Relaxed structures from a DFT study of interstitial O in amorphous In-Ga-Zn oxide (In:Ga:Zn = 4:2:3)

They can include metastable forms and reference structures, such as a clean host or a free molecule. Learned potentials proposed many of the starting structures, and made any amorphous part.

A periodic cell (Ga16In32O97Zn24), relaxed in r2SCAN:
169
Lattice="12.9054 0 0 0 12.9054 0 0 0 12.9054" pbc="T T T"
Ga 11.389 6.034 0
O 11.224 9.029 0.008
O 12.025 12.049 0.05
O 2.232 12.211 0.011
O 9.442 1.637 0.121
O 12.051 3.296 0.298
O 8.644 10.559 0.331
O 10.969 4.268 0.53
O 0.241 6.579 0.457
O 2.451 4.253 0.639
In 9.035 8.426 0.726
In 6.379 10.473 0.749
In 0.322 8.717 0.815
O 6.634 1.024 0.864
In 11.315 1.083 0.852
O 5.116 6.25 0.942
Zn 6.209 2.923 1.141
O 10.02 6.625 1.101
O 6.974 8.435 1.12
O 0.557 1.185 1.151
O 3.548 1.759 1.339
Zn 1.119 3.052 1.348
O 2.381 8.924 1.318
In 10.757 10.751 1.275
Ga 3.181 12.879 1.407
Zn 8.351 0.515 1.499
O 7.926 3.855 1.469
O 4.635 11.739 1.463
Zn 3.854 4.983 1.885
O 10.032 12.545 1.989
O 12.659 10.244 2.149
In 6.302 7.009 2.47
O 5.215 3.774 2.622
Zn 0.859 6.096 2.607
O 9.721 9.257 2.594
O 7.045 11.283 2.634
O 12.072 5.391 2.875
O 2.733 6.17 2.924
O 11.508 1.745 3.042
Ga 8.456 3.287 3.071
Zn 2.527 8.305 3.08
Ga 5.442 12.016 3.128
Zn 4.174 2.114 3.169
In 10.171 6.242 3.175
O 2.48 12.851 3.17
O 1.096 3.107 3.331
In 0.628 0.954 3.369
O 8.554 1.429 3.356
O 8.123 6.504 3.398
O 0.573 7.897 3.511
In 8.166 9.914 3.767
O 5.489 0.77 3.876
In 11.921 3.617 3.895
O 9.832 4.169 3.947
Ga 12.896 10.441 3.916
In 10.257 0.218 3.986
O 6.376 8.647 3.956
O 4.35 10.954 4.168
O 12.295 12.206 4.174
O 5.465 6.014 4.362
O 7.28 3.407 4.574
Ga 5.499 4.135 4.636
Zn 7.082 1.389 4.669
O 3.887 3.142 4.802
Zn 3.508 6.313 4.764
Ga 2.914 11.961 4.752
O 3.269 8.268 4.864
O 9.096 11.515 4.912
Ga 12.474 7.736 5.035
O 11.831 9.483 5.075
O 1.484 10.748 5.092
O 10.977 6.678 5.173
In 7.287 7.111 5.217
O 1.184 1.185 5.444
In 1.903 3.404 5.433
In 5.027 9.366 5.373
Zn 8.867 4.063 5.694
O 8.535 8.813 5.73
O 12.766 3.864 5.775
O 10.829 0.761 5.918
O 2.507 5.395 6.093
In 10.173 10.114 6.221
In 12.638 12.638 6.273
O 6.378 10.836 6.371
Zn 7.866 12.09 6.447
O 3.489 12.623 6.351
O 8.327 5.745 6.451
In 2.135 9.247 6.505
O 7.926 1.174 6.601
O 5.822 4.132 6.596
O 0.649 7.726 6.604
O 10.023 3.269 6.999
O 6.252 7.67 6.995
In 10.011 6.754 7.06
O 3.986 9.783 7.127
Zn 2.363 1.023 7.152
Ga 9.769 1.475 7.193
Zn 4.757 11.565 7.329
Ga 1.634 6.28 7.436
O 11.583 11.159 7.434
Zn 6.932 2.639 7.515
O 2.536 2.968 7.569
In 11.961 3.852 7.65
O 10.546 8.556 7.676
In 7.328 9.397 7.652
Zn 4.308 3.679 7.76
O 8.784 10.939 7.766
In 6.666 5.707 7.939
O 0.737 0.11 8.018
O 0.495 5.246 8.408
O 1.351 9.919 8.423
In 12.262 9.332 8.456
O 10.812 5.501 8.582
O 2.747 7.13 8.646
O 5.448 2.221 8.747
O 10.39 0.84 8.796
O 7.753 3.939 8.793
Zn 10.24 11.623 8.94
O 8.126 6.773 9.139
O 5.316 12.007 9.095
O 2.924 0.787 9.201
O 5.144 4.922 9.155
O 12.684 2.687 9.277
In 2.016 11.766 9.314
Zn 12.34 0.677 9.463
Ga 4.724 0.742 9.568
In 1.864 2.745 9.595
Ga 12.268 6.037 9.764
O 12.886 7.756 9.793
O 6.86 9.489 9.758
Zn 3.778 5.973 9.923
In 9.217 5.073 10
In 1.991 8.531 10.096
O 11.172 10.058 10.108
In 6.42 3.394 10.396
O 3.217 10.359 10.41
Ga 7.313 7.779 10.471
Zn 5.205 10.569 10.48
O 9.46 12.135 10.632
O 0.502 12.267 10.618
O 2.87 4.236 10.691
O 10.206 3.378 10.783
In 9.56 1.276 10.866
O 7.45 1.577 10.856
Zn 10.753 8.409 11.047
O 12.853 4.835 11.119
O 10.799 6.44 11.141
Ga 12.032 3.13 11.16
O 5.901 6.911 11.185
In 8.306 10.618 11.17
O 4.724 1.1 11.386
O 11.817 1.301 11.432
O 2.961 7.072 11.446
O 8.732 8.485 11.439
Zn 12.336 10.802 11.48
O 1.608 1.956 11.605
O 7.885 4.679 11.613
O 1.011 9.522 11.84
O 6.487 11.627 11.788
Ga 6.396 0.577 12.018
In 1.695 5.511 12.075
Ga 0.737 0.33 12.261
In 3.503 2.692 12.298
O 5.421 3.645 12.312
O 4.841 9.563 12.43
Zn 6.308 5.449 12.464
Zn 4.615 7.662 12.501
In 2.875 10.268 12.643
Zn 9.092 3.596 12.814

A periodic cell (Ga16In32O97Zn24), relaxed in HSE06:
169
Lattice="12.9054 0 0 0 12.9054 0 0 0 12.9054" pbc="T T T"
Ga 11.373 6.05 0.008
O 11.222 9.075 0.002
O 12.016 12.078 0.048
O 2.22 12.194 0.027
O 9.461 1.639 0.104
O 11.974 3.32 0.254
O 8.63 10.59 0.33
O 10.928 4.283 0.474
O 0.23 6.587 0.451
O 2.506 4.27 0.614
In 9.043 8.472 0.741
In 0.305 8.73 0.811
In 6.367 10.48 0.759
O 6.644 1.043 0.853
In 11.335 1.13 0.856
O 5.159 6.272 0.962
Zn 6.226 2.945 1.138
O 10.044 6.686 1.129
O 6.994 8.463 1.146
O 0.554 1.177 1.168
O 2.351 8.938 1.311
In 10.76 10.789 1.276
O 3.429 1.791 1.357
Zn 1.449 2.89 1.443
Ga 3.147 12.879 1.422
Zn 8.373 0.553 1.484
O 7.94 3.851 1.487
O 4.638 11.802 1.466
Zn 3.886 5.018 1.879
O 10.053 12.581 1.988
O 12.644 10.249 2.149
In 6.338 7.028 2.481
O 5.21 3.76 2.621
Zn 0.843 6.101 2.562
O 9.714 9.329 2.582
O 7.015 11.259 2.646
O 12.067 5.368 2.87
O 2.724 6.165 2.916
O 11.52 1.747 3.064
Ga 8.466 3.288 3.087
Zn 2.503 8.288 3.069
Ga 5.437 12.035 3.128
Zn 4.193 2.116 3.186
In 10.178 6.211 3.177
O 2.456 12.851 3.183
In 0.604 0.934 3.406
O 8.561 1.435 3.36
O 1.136 3.068 3.376
O 8.142 6.521 3.417
O 0.553 7.884 3.483
In 8.163 9.922 3.769
O 5.499 0.778 3.884
In 11.956 3.611 3.887
Ga 12.88 10.443 3.914
In 10.253 0.219 3.986
O 9.849 4.158 3.95
O 6.382 8.641 3.972
O 4.344 10.971 4.158
O 12.284 12.2 4.199
O 5.481 6.011 4.36
O 7.289 3.416 4.582
Zn 7.093 1.403 4.675
Ga 5.508 4.143 4.65
O 3.897 3.157 4.814
Zn 3.506 6.314 4.754
O 3.276 8.269 4.843
Ga 2.896 11.948 4.752
O 9.098 11.515 4.91
Ga 12.478 7.737 5.019
O 11.823 9.473 5.06
O 1.489 10.713 5.059
O 10.989 6.673 5.162
In 7.297 7.118 5.232
In 5.015 9.384 5.337
O 1.16 1.16 5.468
In 1.916 3.397 5.457
Zn 8.89 4.08 5.698
O 8.528 8.829 5.713
O 12.775 3.835 5.776
O 10.808 0.756 5.917
O 2.515 5.388 6.095
In 10.17 10.096 6.21
O 3.47 12.599 6.35
In 12.604 12.651 6.295
O 6.37 10.828 6.372
Zn 7.875 12.07 6.447
O 8.35 5.76 6.46
In 2.135 9.247 6.487
O 7.924 1.166 6.61
O 5.836 4.13 6.609
O 0.679 7.722 6.561
O 10.038 3.263 7.003
In 10.047 6.74 7.048
O 6.291 7.648 7.021
O 3.987 9.757 7.095
Zn 2.344 0.997 7.159
Ga 9.765 1.477 7.198
Zn 4.744 11.543 7.326
Ga 1.632 6.283 7.421
O 11.569 11.148 7.415
Zn 6.921 2.628 7.527
O 2.546 2.948 7.582
In 11.968 3.853 7.646
O 10.578 8.54 7.644
In 7.308 9.396 7.647
Zn 4.319 3.676 7.775
O 8.779 10.903 7.754
O 0.72 0.085 8.031
In 6.683 5.698 7.952
O 0.463 5.273 8.372
O 1.347 9.912 8.409
In 12.256 9.351 8.46
O 10.804 5.499 8.584
O 2.729 7.117 8.652
O 10.387 0.824 8.791
O 5.446 2.212 8.769
O 7.754 3.933 8.793
Zn 10.214 11.61 8.931
O 5.286 11.999 9.097
O 2.913 0.759 9.204
O 5.159 4.925 9.166
O 8.121 6.751 9.176
O 12.695 2.696 9.266
In 1.995 11.748 9.326
Zn 12.34 0.687 9.474
Ga 4.709 0.733 9.571
In 1.859 2.713 9.6
Ga 12.262 6.047 9.755
O 12.881 7.763 9.767
O 6.861 9.489 9.755
Zn 3.756 5.952 9.913
In 9.216 5.063 9.995
In 1.976 8.514 10.092
O 11.171 10.068 10.098
In 6.441 3.384 10.394
O 3.198 10.337 10.409
Ga 7.32 7.79 10.478
Zn 5.192 10.564 10.485
O 9.417 12.137 10.611
O 0.504 12.261 10.631
O 10.196 3.362 10.738
O 2.855 4.213 10.676
In 9.567 1.266 10.862
O 7.458 1.574 10.864
O 12.862 4.838 11.088
O 10.806 6.453 11.145
Zn 10.736 8.425 11.053
Ga 12.009 3.145 11.158
O 5.911 6.938 11.207
In 8.284 10.63 11.186
O 4.728 1.103 11.386
O 11.83 1.311 11.415
O 2.94 7.049 11.448
O 8.724 8.511 11.454
Zn 12.329 10.806 11.49
O 1.647 1.929 11.608
O 7.886 4.668 11.602
O 1.001 9.508 11.833
O 6.47 11.626 11.799
Ga 6.397 0.578 12.017
In 1.677 5.488 12.075
Ga 0.735 0.329 12.268
In 3.528 2.705 12.257
O 5.433 3.647 12.298
Zn 6.309 5.461 12.445
Zn 4.602 7.664 12.499
O 4.816 9.574 12.465
In 2.847 10.259 12.633
Zn 9.077 3.591 12.81

A periodic cell (Ga16In32O97Zn24, charge -1, net moment 1 μB), relaxed in r2SCAN:
169
Lattice="12.9054 0 0 0 12.9054 0 0 0 12.9054" pbc="T T T"
O 9.458 1.621 0.047
O 2.191 12.281 0.02
O 11.14 4.045 0.055
Ga 11.363 5.875 0.079
O 11.2 8.923 0.052
O 11.839 11.958 0.078
O 8.647 10.49 0.313
O 0.222 6.556 0.438
O 2.52 4.301 0.634
In 9.062 8.343 0.685
In 6.434 10.445 0.732
In 11.304 0.966 0.818
In 0.303 8.721 0.803
O 6.579 1.038 0.945
O 5.152 6.269 0.919
O 0.543 1.288 1.129
O 9.968 6.501 1.109
O 6.997 8.385 1.068
Zn 6.238 2.961 1.152
O 3.417 1.83 1.346
O 2.353 8.961 1.335
In 10.693 10.696 1.311
Ga 3.136 0.007 1.43
O 4.584 11.775 1.414
Zn 8.353 0.604 1.477
Zn 1.589 2.894 1.535
O 7.955 3.876 1.476
Zn 3.899 5.043 1.881
O 9.957 12.523 2.014
O 12.627 10.214 2.175
In 6.306 7.034 2.473
O 5.21 3.791 2.61
Zn 0.827 6.042 2.59
O 9.684 9.178 2.585
O 7.005 11.235 2.62
O 12.008 5.321 2.717
O 2.712 6.179 2.897
O 11.48 1.732 3.017
Ga 8.419 3.33 3.113
Zn 2.49 8.302 3.09
Ga 5.409 12.002 3.075
Zn 4.179 2.15 3.169
In 10.147 6.235 3.206
O 2.414 12.862 3.178
O 8.507 1.472 3.327
In 0.567 0.954 3.428
O 1.103 3.094 3.399
O 8.103 6.497 3.419
O 0.571 7.806 3.515
O 5.416 0.766 3.782
In 8.158 9.887 3.773
In 11.896 3.614 3.865
Ga 12.88 10.474 3.931
In 10.177 0.231 3.992
O 9.812 4.17 3.996
O 6.37 8.664 3.964
O 4.322 10.957 4.139
O 12.256 12.216 4.198
O 5.418 6.075 4.277
Zn 6.967 1.411 4.625
O 7.214 3.456 4.574
Ga 5.447 4.201 4.658
O 3.85 3.174 4.781
Zn 3.478 6.33 4.75
Ga 2.914 11.989 4.76
O 3.251 8.29 4.881
O 9.102 11.45 4.894
Ga 12.494 7.721 5.046
O 11.822 9.444 5.027
O 1.484 10.759 5.086
O 11.012 6.641 5.16
In 7.239 7.09 5.231
In 5.018 9.4 5.383
O 1.129 1.205 5.513
In 1.888 3.398 5.499
O 12.738 3.91 5.743
O 8.555 8.748 5.741
Zn 8.771 3.957 5.761
O 10.746 0.708 5.922
O 2.422 5.438 6.043
In 10.184 10.07 6.21
O 7.787 1.121 6.341
O 3.536 12.706 6.306
In 12.575 12.652 6.327
O 8.321 5.714 6.428
O 6.393 10.827 6.369
O 5.639 4.405 6.538
In 2.129 9.285 6.517
Zn 7.895 12.097 6.464
O 0.635 7.752 6.654
O 10.003 3.188 6.989
In 9.985 6.74 7.022
O 6.239 7.692 7.007
O 3.966 9.868 7.124
Zn 2.368 1.024 7.253
Ga 9.786 1.387 7.304
Zn 4.782 11.644 7.329
O 11.658 11.032 7.374
Ga 1.668 6.306 7.453
O 2.571 2.998 7.633
In 11.903 3.818 7.601
In 7.346 9.4 7.645
O 10.555 8.51 7.686
Zn 4.403 3.609 7.76
O 8.833 10.909 7.759
Zn 7.218 2.16 7.936
In 6.658 5.667 7.91
O 0.791 12.903 8.014
O 0.59 5.172 8.422
In 12.298 9.251 8.439
O 10.864 5.5 8.54
O 1.379 9.881 8.48
O 10.898 0.568 8.652
O 8.646 1.087 8.719
O 2.783 7.144 8.666
O 5.476 2.193 8.79
O 7.734 3.933 8.778
Zn 10.334 11.554 8.943
O 3.007 0.621 9.122
O 8.145 6.742 9.106
O 5.448 12.007 9.095
O 12.671 2.664 9.151
O 5.189 4.91 9.217
In 2.048 11.721 9.36
Zn 12.588 0.762 9.517
Ga 4.737 0.703 9.608
In 1.662 3.334 9.573
Ga 12.298 5.979 9.773
O 0.022 7.693 9.813
O 6.911 9.492 9.771
In 9.233 5.034 9.945
Zn 3.902 6.086 9.962
In 2.009 8.543 10.136
O 11.262 10.024 10.116
In 6.416 3.476 10.417
Ga 7.372 7.77 10.443
O 10.19 3.233 10.466
O 3.266 10.352 10.463
Zn 5.254 10.589 10.482
In 9.365 1.272 10.742
O 2.958 4.449 10.743
O 9.589 12.127 10.667
O 0.567 12.369 10.694
O 7.322 1.671 11.041
O 0.139 4.685 10.994
O 10.885 6.34 11.145
Zn 10.858 8.351 11.069
O 5.935 6.931 11.168
In 8.372 10.624 11.151
O 4.655 1.046 11.438
O 1.792 2.087 11.433
Ga 11.818 3.28 11.352
O 8.81 8.453 11.395
O 2.997 7.169 11.495
Zn 12.356 10.905 11.483
O 7.965 4.699 11.629
O 12.052 1.498 11.683
O 1.007 9.571 11.85
O 6.54 11.642 11.803
Ga 6.311 0.571 12.11
In 1.729 5.6 12.132
Ga 0.895 0.618 12.193
In 3.571 2.788 12.21
O 5.458 3.699 12.342
Zn 6.397 5.496 12.481
Zn 4.674 7.703 12.512
O 4.858 9.598 12.472
In 2.881 10.323 12.678
Zn 9.167 3.618 12.876

A periodic cell (Ga16In32O97Zn24, charge -1, net moment 1 μB), relaxed in HSE06:
169
Lattice="12.9054 0 0 0 12.9054 0 0 0 12.9054" pbc="T T T"
O 2.202 12.277 0.016
O 9.493 1.631 0.064
O 11.139 4.084 0.06
Ga 11.356 5.911 0.068
O 11.188 8.931 0.051
O 11.805 11.948 0.071
O 8.622 10.498 0.318
O 0.217 6.57 0.434
O 2.514 4.302 0.623
In 9.049 8.36 0.698
In 6.415 10.441 0.746
In 11.331 0.948 0.819
In 0.287 8.739 0.789
O 6.603 1.056 0.934
O 5.168 6.284 0.939
O 0.556 1.278 1.114
O 9.979 6.533 1.124
O 6.996 8.395 1.097
Zn 6.239 2.976 1.15
O 3.422 1.833 1.346
O 2.32 8.985 1.323
In 10.678 10.699 1.309
Ga 3.135 0.011 1.428
O 4.605 11.819 1.424
Zn 8.374 0.631 1.483
Zn 1.607 2.882 1.547
O 7.968 3.861 1.496
Zn 3.901 5.052 1.876
O 9.972 12.53 2.014
O 12.602 10.209 2.173
In 6.322 7.033 2.49
O 5.208 3.792 2.614
Zn 0.813 6.055 2.58
O 9.666 9.214 2.573
O 6.988 11.212 2.632
O 12.005 5.306 2.74
O 2.705 6.182 2.889
O 11.507 1.726 3.012
Ga 8.424 3.317 3.129
Zn 2.473 8.294 3.072
Ga 5.42 12.028 3.078
Zn 4.206 2.149 3.182
In 10.146 6.206 3.208
O 2.413 12.87 3.176
O 8.528 1.467 3.347
In 0.578 0.958 3.447
O 1.111 3.083 3.406
O 8.114 6.512 3.441
O 0.559 7.806 3.508
O 5.451 0.775 3.81
In 8.155 9.886 3.775
In 11.909 3.601 3.87
Ga 12.873 10.472 3.924
In 10.202 0.218 3.978
O 9.821 4.158 3.993
O 6.371 8.655 3.98
O 4.324 10.976 4.121
O 12.278 12.216 4.207
O 5.43 6.074 4.282
O 7.218 3.451 4.587
Zn 7.004 1.417 4.661
Ga 5.452 4.208 4.673
Zn 3.472 6.335 4.742
Ga 2.905 11.98 4.75
O 3.854 3.186 4.788
O 3.258 8.294 4.859
O 9.116 11.446 4.886
Ga 12.491 7.724 5.039
O 11.817 9.441 5.015
O 1.497 10.728 5.051
O 11.012 6.643 5.155
In 7.244 7.102 5.249
In 5.004 9.425 5.343
O 1.124 1.209 5.517
In 1.897 3.393 5.509
O 12.744 3.89 5.743
O 8.542 8.772 5.721
Zn 8.78 3.991 5.756
O 10.769 0.734 5.882
O 2.419 5.432 6.039
In 10.183 10.05 6.199
O 3.522 12.685 6.296
In 12.565 12.662 6.335
O 7.84 1.096 6.385
O 8.335 5.736 6.442
O 6.379 10.817 6.369
Zn 7.902 12.055 6.438
O 5.645 4.421 6.548
In 2.129 9.28 6.494
O 0.656 7.748 6.625
O 10.011 3.194 6.97
In 10.015 6.72 7.023
O 6.28 7.668 7.043
O 3.966 9.843 7.09
Ga 9.757 1.395 7.229
Zn 2.36 1.005 7.256
O 11.646 11.023 7.348
Zn 4.761 11.626 7.333
Ga 1.662 6.302 7.444
O 2.582 2.99 7.647
In 11.904 3.816 7.591
In 7.322 9.4 7.644
O 10.583 8.491 7.654
O 8.823 10.873 7.747
Zn 4.426 3.593 7.769
In 6.671 5.655 7.928
Zn 7.253 2.121 8.01
O 0.774 12.887 8.014
O 0.577 5.175 8.412
In 12.294 9.266 8.434
O 10.858 5.484 8.545
O 1.375 9.872 8.46
O 10.897 0.51 8.561
O 2.773 7.132 8.664
O 8.769 1.108 8.763
O 5.489 2.174 8.803
O 7.736 3.924 8.796
Zn 10.292 11.524 8.941
O 3.015 0.565 9.109
O 12.666 2.676 9.133
O 8.145 6.714 9.146
O 5.445 12 9.095
O 5.205 4.903 9.237
In 2.012 11.709 9.356
Zn 12.576 0.785 9.523
Ga 4.729 0.69 9.613
In 1.648 3.346 9.561
Ga 12.29 5.985 9.767
O 0.024 7.693 9.775
O 6.914 9.492 9.77
Zn 3.883 6.069 9.947
In 9.227 5.014 9.953
In 1.999 8.531 10.119
O 11.26 10.026 10.1
In 6.42 3.47 10.428
Ga 7.374 7.775 10.446
O 10.186 3.23 10.501
O 3.242 10.338 10.453
Zn 5.239 10.587 10.481
O 2.933 4.45 10.736
O 9.561 12.127 10.666
O 0.559 12.378 10.699
In 9.356 1.27 10.803
O 7.315 1.656 11.036
O 0.129 4.696 10.991
O 10.888 6.359 11.139
Zn 10.828 8.37 11.071
O 5.941 6.953 11.186
In 8.344 10.638 11.172
O 4.655 1.061 11.435
O 1.813 2.085 11.407
Ga 11.811 3.299 11.378
O 8.793 8.476 11.411
O 2.976 7.164 11.492
Zn 12.348 10.911 11.476
O 7.959 4.688 11.634
O 12.07 1.519 11.689
O 0.992 9.564 11.833
O 6.52 11.64 11.819
Ga 6.297 0.57 12.116
In 1.719 5.599 12.13
Ga 0.919 0.632 12.18
In 3.566 2.797 12.206
O 5.449 3.703 12.334
Zn 6.385 5.506 12.468
Zn 4.661 7.705 12.512
O 4.829 9.608 12.498
In 2.852 10.316 12.656
Zn 9.177 3.635 12.892

A periodic cell (Ga16In32O97Zn24, charge -2), relaxed in r2SCAN:
169
Lattice="12.9054 0 0 0 12.9054 0 0 0 12.9054" pbc="T T T"
O 9.413 1.622 0.029
O 11.132 4.005 0.016
Ga 11.389 5.834 0.027
O 11.254 8.981 0.045
O 11.946 12.028 0.07
O 2.149 12.222 0.099
O 8.697 10.536 0.275
O 0.237 6.532 0.45
O 2.512 4.291 0.664
In 9.13 8.375 0.666
In 6.48 10.43 0.685
In 11.272 1.039 0.828
O 6.56 1.034 0.945
O 5.159 6.285 0.919
In 0.327 8.694 0.873
O 10.029 6.521 1.087
O 7.066 8.402 1.061
O 0.504 1.267 1.21
Zn 6.262 2.964 1.154
In 10.761 10.743 1.296
O 3.386 1.806 1.395
O 2.39 8.926 1.358
O 4.553 11.742 1.398
Zn 8.334 0.584 1.465
Zn 1.551 2.877 1.548
O 7.971 3.887 1.498
Ga 3.106 12.889 1.478
Zn 3.913 5.054 1.886
O 9.974 12.545 1.986
O 12.671 10.265 2.193
In 6.327 7.063 2.451
O 5.215 3.782 2.604
Zn 0.831 5.983 2.556
O 9.715 9.237 2.551
O 7.02 11.242 2.57
O 12.013 5.251 2.721
O 2.713 6.147 2.921
O 11.443 1.747 3.034
Ga 5.411 11.971 3.041
Ga 8.41 3.313 3.138
Zn 2.498 8.27 3.12
Zn 4.161 2.158 3.184
In 10.161 6.182 3.174
O 2.387 12.842 3.221
O 8.457 1.455 3.303
O 1.094 3.086 3.424
O 8.129 6.516 3.385
O 0.555 7.77 3.429
In 0.533 0.945 3.486
O 5.377 0.743 3.724
In 8.168 9.888 3.741
In 11.879 3.592 3.937
O 6.389 8.669 3.95
In 10.139 0.231 3.981
O 9.795 4.153 4.032
Ga 12.879 10.538 3.964
O 4.369 10.917 4.139
O 5.44 6.085 4.243
O 12.227 12.245 4.293
Zn 6.901 1.393 4.608
O 7.21 3.453 4.597
Ga 5.457 4.213 4.645
O 3.856 3.192 4.786
Zn 3.503 6.31 4.764
Ga 2.943 11.924 4.75
O 3.268 8.262 4.905
O 9.091 11.437 4.876
Ga 12.495 7.726 4.979
O 11.807 9.432 4.962
O 1.537 10.687 5.031
O 11.02 6.638 5.116
In 7.27 7.077 5.207
In 5.043 9.355 5.416
In 1.873 3.415 5.497
O 1.033 1.272 5.565
O 8.567 8.742 5.719
Zn 8.772 3.918 5.817
O 12.728 3.942 5.792
O 10.605 0.808 5.875
O 2.42 5.439 6.046
In 10.197 10.057 6.176
O 7.596 1.088 6.326
O 3.585 12.727 6.253
O 8.329 5.714 6.425
O 6.41 10.809 6.39
O 5.606 4.495 6.517
In 2.123 9.28 6.536
Zn 7.913 12.121 6.472
In 12.424 12.811 6.495
O 0.62 7.764 6.595
In 10.03 6.708 6.994
O 6.233 7.723 6.957
O 10.039 3.228 7.062
O 3.955 9.895 7.117
Zn 2.378 0.999 7.16
O 11.681 10.988 7.32
Zn 4.816 11.654 7.282
Ga 9.833 1.424 7.422
Ga 1.607 6.307 7.42
O 2.586 2.978 7.575
In 7.401 9.385 7.632
Zn 4.392 3.651 7.712
In 11.96 3.808 7.69
O 10.561 8.493 7.661
O 8.863 10.916 7.742
In 6.651 5.704 7.911
Zn 7.168 2.106 7.959
O 0.941 12.813 7.98
O 11.162 0.51 8.375
O 0.504 5.249 8.399
In 12.287 9.267 8.436
O 1.383 9.86 8.507
O 10.832 5.509 8.56
O 2.717 7.151 8.643
O 8.605 1.119 8.713
O 5.423 2.248 8.812
O 7.694 3.977 8.783
Zn 10.377 11.63 8.88
O 8.132 6.788 9.091
O 5.258 12.046 9.107
O 2.916 0.846 9.243
O 5.159 4.955 9.206
O 12.765 2.669 9.275
In 2.1 11.745 9.362
Zn 12.585 0.721 9.58
Ga 4.687 0.777 9.645
In 1.894 2.836 9.62
Ga 12.281 6.001 9.774
O 6.93 9.533 9.756
In 9.218 5.038 9.931
Zn 3.736 5.981 9.875
O 12.875 7.734 9.859
O 11.258 10.058 10.114
In 1.985 8.542 10.156
O 10.219 3.227 10.394
In 6.382 3.522 10.411
Ga 7.407 7.814 10.448
O 3.265 10.366 10.482
Zn 5.26 10.593 10.479
O 9.646 12.193 10.613
In 9.292 1.321 10.708
O 2.923 4.298 10.716
O 0.6 12.334 10.704
O 7.258 1.697 11.039
O 0.064 4.767 11.051
O 10.841 6.361 11.145
Zn 10.911 8.36 11.058
In 8.449 10.668 11.111
O 6.024 6.951 11.219
Ga 11.86 3.256 11.274
O 8.854 8.508 11.375
O 4.623 1.023 11.487
O 2.99 7.089 11.45
Zn 12.386 10.866 11.493
O 1.764 2.007 11.634
O 7.979 4.681 11.635
O 12.034 1.482 11.695
O 6.567 11.648 11.77
O 1.035 9.539 11.896
Ga 6.298 0.568 12.114
In 1.715 5.522 12.101
Ga 0.804 0.5 12.298
In 3.577 2.757 12.304
O 5.453 3.714 12.36
Zn 6.431 5.504 12.5
Zn 4.662 7.67 12.452
O 4.878 9.573 12.454
In 2.909 10.307 12.72
Zn 9.173 3.622 12.887
